Relaxed structures: Pm-3m TmTl(110) on P4/nmm SmSF(001)

3 cells of TmTl(110) on 4 of SmSF(001), with [1-10] along [110]; the film is strained by +4.3% and −1.7% in the plane and −0.2% along its normal. The learned potential PET-MAD placed the film on the substrate, for up to three pairs of terminations. DFT then relaxed up to 6 Å on each side of the interface, with the rest of the substrate held and the rest of the film rigid, and the same atoms of each slab alone.

The interface (24 F, 24 S, 24 Sm, 15 Tl and 15 Tm atoms), relaxed in r2SCAN+rVV10:
102
Lattice="3.8662 3.8662 0 -7.7325 7.7325 0 0 0 44.8" pbc="T T F"
S -1.927 3.867 6.547
S 1.939 3.867 6.547
S -5.793 7.733 6.547
S -1.927 7.734 6.547
Sm 0.008 1.929 7.476
Sm -3.858 5.796 7.476
Sm 0.008 5.796 7.476
Sm -3.858 9.662 7.476
F -1.929 1.933 8.981
F -3.859 3.866 8.981
F 0.008 3.866 8.981
F -5.796 5.8 8.981
F -1.929 5.8 8.981
F -7.725 7.732 8.981
F -3.859 7.732 8.981
F -5.796 9.666 8.981
Sm -1.935 3.866 10.505
Sm 1.931 3.866 10.505
Sm -5.801 7.733 10.505
Sm -1.935 7.733 10.505
S 0 1.933 11.309
S -3.866 5.799 11.309
S 0 5.799 11.309
S -3.866 9.666 11.309
S -1.933 3.866 13.328
S 1.933 3.866 13.328
S -5.799 7.732 13.328
S -1.933 7.733 13.328
Sm 0 1.933 14.186
Sm -3.866 5.799 14.186
Sm 0 5.799 14.186
Sm -3.866 9.666 14.186
F 0 0 15.745
F -1.933 1.933 15.745
F 1.933 1.933 15.745
F -3.866 3.866 15.745
F 0 3.866 15.745
F -5.799 5.799 15.745
F -1.933 5.799 15.745
F -3.866 7.732 15.745
Sm -1.933 3.866 17.305
Sm 1.933 3.866 17.305
Sm -5.799 7.732 17.305
Sm -1.933 7.733 17.305
S 0 1.933 18.163
S -3.866 5.799 18.163
S 0 5.799 18.163
S -3.866 9.666 18.163
S -1.933 3.866 20.182
S 1.933 3.866 20.182
S -5.799 7.732 20.182
S -1.933 7.733 20.182
Sm 0.01 1.913 20.967
Sm -3.885 5.809 20.967
Sm 0.004 5.803 20.951
Sm -3.861 9.67 20.99
F -1.906 1.92 22.562
F 0.011 3.837 22.612
F -3.878 3.89 22.562
F -1.96 5.809 22.611
F -3.875 7.754 22.682
F -5.777 9.655 22.683
F -1.959 9.671 22.654
F -3.861 11.572 22.656
Sm -1.936 3.862 23.96
Sm 1.912 3.855 24.108
Sm -1.942 7.71 24.107
Sm -5.782 7.748 24.161
S 0.075 5.87 24.93
S -0.098 1.851 25.124
S -3.947 5.702 25.118
S -3.749 9.78 25.316
Tm 3.578 4.125 27.387
Tm 0.794 6.568 27.395
Tm -1.657 9.362 27.387
Tl 0.563 3.531 27.584
Tl -2.249 6.343 27.579
Tl -5.042 8.474 27.679
Tm -1.192 4.59 30.003
Tl 2.04 5.262 30.11
Tl -0.516 7.82 30.107
Tl -3.005 10.507 30.1
Tm 1.459 2.101 30.186
Tm -3.678 7.24 30.184
Tl 0.25 3.451 32.721
Tm 3.472 4.096 32.721
Tl -2.327 6.029 32.721
Tm 0.895 6.673 32.721
Tl -4.905 8.606 32.721
Tm -1.683 9.251 32.721
Tm 1.544 2.171 35.397
Tm -1.033 4.748 35.397
Tl 2.193 5.4 35.396
Tm -3.611 7.326 35.397
Tl -0.384 7.977 35.396
Tl -2.962 10.555 35.396
Tm 3.477 4.104 38.071
Tm 0.9 6.681 38.071
Tm -1.678 9.259 38.071
Tl 0.257 3.459 38.227
Tl -2.321 6.036 38.227
Tl -4.898 8.614 38.227

The strained slab of Pm-3m TmTl(110) alone (15 Tl and 15 Tm atoms), relaxed in r2SCAN+rVV10:
30
Lattice="3.8662 3.8662 0 -7.7325 7.7325 0 0 0 24" pbc="T T F"
Tl 0.415 3.602 6.591
Tl -2.162 6.179 6.591
Tl -4.74 8.757 6.592
Tm -0.299 0.31 6.734
Tm -2.876 2.888 6.734
Tm -5.454 5.465 6.734
Tl 1.971 5.159 9.328
Tl -0.607 7.736 9.328
Tl -3.184 10.314 9.328
Tm 1.33 1.94 9.378
Tm -1.248 4.517 9.378
Tm -3.826 7.095 9.378
Tl -0.127 3.061 11.969
Tm 3.095 3.705 11.969
Tl -2.704 5.638 11.969
Tm 0.518 6.282 11.969
Tl -5.282 8.216 11.969
Tm -2.06 8.86 11.969
Tm 1.167 1.78 14.645
Tm -1.41 4.357 14.645
Tl 1.816 5.009 14.644
Tm -3.988 6.935 14.645
Tl -0.761 7.586 14.644
Tl -3.339 10.164 14.644
Tm 3.101 3.713 17.319
Tm 0.523 6.291 17.319
Tm -2.054 8.868 17.319
Tl -0.12 3.068 17.474
Tl -2.697 5.645 17.474
Tl -5.275 8.223 17.474
